Relaxed crystal structures

Y2Mo4O15 (P21/c), relaxed in HSE06:
{"group": "P2_1/c", "cell": {"a": 6.919, "b": 9.575, "c": 10.637, "beta": 104.8}, "sites": [["Y", "4e", 0.2933, 0.024, 0.7253], ["Mo", "4e", 0.12, 0.0918, 0.1553], ["Mo", "4e", 0.4224, 0.7427, 0.9909], ["O", "2a", 0, 0, 0], ["O", "4e", 0.0403, 0.0259, 0.2852], ["O", "4e", 0.1152, 0.228, 0.6496], ["O", "4e", 0.2669, 0.6377, 0.3848], ["O", "4e", 0.2854, 0.6509, 0.0815], ["O", "4e", 0.3696, 0.0487, 0.1853], ["O", "4e", 0.3861, 0.1671, 0.8998], ["O", "4e", 0.4713, 0.1282, 0.5993]]}

Er2MoO6 (C2/c), relaxed in HSE06:
{"group": "C2/c", "cell": {"a": 16.252, "b": 10.936, "c": 5.297, "beta": 108.61}, "sites": [["Er", "4e", 0, 0.1061, 0.25], ["Er", "4e", 0, 0.6372, 0.25], ["Er", "8f", 0.167, 0.1161, 0.8762], ["Mo", "8f", 0.1544, 0.36, 0.4399], ["O", "8f", 0.0715, 0.2346, 0.5827], ["O", "8f", 0.0797, 0.4685, 0.4859], ["O", "8f", 0.0915, 0.0191, 0.0779], ["O", "8f", 0.1062, 0.2806, 0.133], ["O", "8f", 0.2272, 0.2968, 0.7439], ["O", "8f", 0.2363, 0.4471, 0.3654]]}

InMo4O6 (P4/mbm), relaxed in HSE06:
{"group": "P4/mbm", "cell": {"a": 9.665, "c": 2.851}, "sites": [["In", "2a", 0, 0, 0], ["Mo", "4g", 0.1003, 0.6003, 0], ["Mo", "4h", 0.3599, 0.8599, 0.5], ["O", "4h", 0.2058, 0.7058, 0.5], ["O", "8i", 0.046, 0.2453, 0]]}
